Relaxed structures: TiTe4

The outermost plane of Te on both faces of a (110) film of TiTe4 was replaced by S or Se. The film has 30 atoms in its cell. They relaxed, at the in-plane lattice that an earlier step gave it.

A (110) film of TiTe4, about 14 Å thick, relaxed in PBEsol:
30
Lattice="6.6764 0 0 0 9.108 0 0 0 26.4073" pbc="T T F"
Te 0 4.038 6.574
Te 3.338 5.07 6.574
Te 3.338 2.571 7.617
Te 0 6.537 7.617
Ti 1.669 4.554 8.804
Ti 5.007 4.554 8.804
Te 0 2.386 9.503
Te 3.338 6.722 9.503
Te 3.338 0.888 11.045
Te 3.338 3.749 10.965
Te 0 5.359 10.965
Te 0 8.22 11.045
Te 0 2.127 12.358
Te 3.338 6.981 12.358
Ti 1.669 0 13.204
Ti 5.007 0 13.204
Te 3.338 2.127 14.05
Te 0 6.981 14.05
Te 0 0.888 15.362
Te 0 3.749 15.443
Te 3.338 5.359 15.443
Te 3.338 8.22 15.362
Te 3.338 2.386 16.905
Te 0 6.722 16.905
Ti 1.669 4.554 17.603
Ti 5.007 4.554 17.603
Te 0 2.571 18.79
Te 3.338 6.537 18.79
Te 3.338 4.038 19.833
Te 0 5.07 19.833

A (110) film of TiTe4, about 14 Å thick, with S for the outermost Te, relaxed in PBEsol:
30
Lattice="6.6764 0 0 0 9.108 0 0 0 26.2601" pbc="T T F"
S 0 4.182 6.949
S 3.338 4.926 6.949
Te 3.338 2.6 7.462
Te 0 6.508 7.462
Ti 1.669 4.554 8.73
Ti 5.007 4.554 8.73
Te 0 2.37 9.458
Te 3.338 6.738 9.458
Te 3.338 3.733 10.87
Te 0 5.375 10.87
Te 3.338 0.883 10.968
Te 0 8.225 10.968
Te 0 2.139 12.297
Te 3.338 6.969 12.297
Ti 1.669 0 13.13
Ti 5.007 0 13.13
Te 3.338 2.139 13.963
Te 0 6.969 13.963
Te 0 0.883 15.292
Te 3.338 8.225 15.292
Te 0 3.733 15.39
Te 3.338 5.375 15.39
Te 3.338 2.37 16.802
Te 0 6.738 16.802
Ti 1.669 4.554 17.53
Ti 5.007 4.554 17.53
Te 0 2.6 18.798
Te 3.338 6.508 18.798
S 3.338 4.182 19.311
S 0 4.926 19.311

A (110) film of TiTe4, about 14 Å thick, with Se for the outermost Te, relaxed in PBEsol:
30
Lattice="6.6764 0 0 0 9.108 0 0 0 26.2601" pbc="T T F"
Se 0 4.111 6.778
Se 3.338 4.997 6.778
Te 3.338 2.598 7.51
Te 0 6.51 7.51
Ti 1.669 4.554 8.74
Ti 5.007 4.554 8.74
Te 0 2.378 9.451
Te 3.338 6.73 9.451
Te 3.338 3.732 10.895
Te 0 5.376 10.895
Te 3.338 0.881 10.966
Te 0 8.227 10.966
Te 0 2.139 12.292
Te 3.338 6.969 12.292
Ti 1.669 0 13.13
Ti 5.007 0 13.13
Te 3.338 2.139 13.968
Te 0 6.969 13.968
Te 0 0.881 15.294
Te 3.338 8.227 15.294
Te 0 3.732 15.365
Te 3.338 5.376 15.365
Te 3.338 2.378 16.809
Te 0 6.73 16.809
Ti 1.669 4.554 17.52
Ti 5.007 4.554 17.52
Te 0 2.598 18.75
Te 3.338 6.51 18.75
Se 3.338 4.111 19.483
Se 0 4.997 19.483
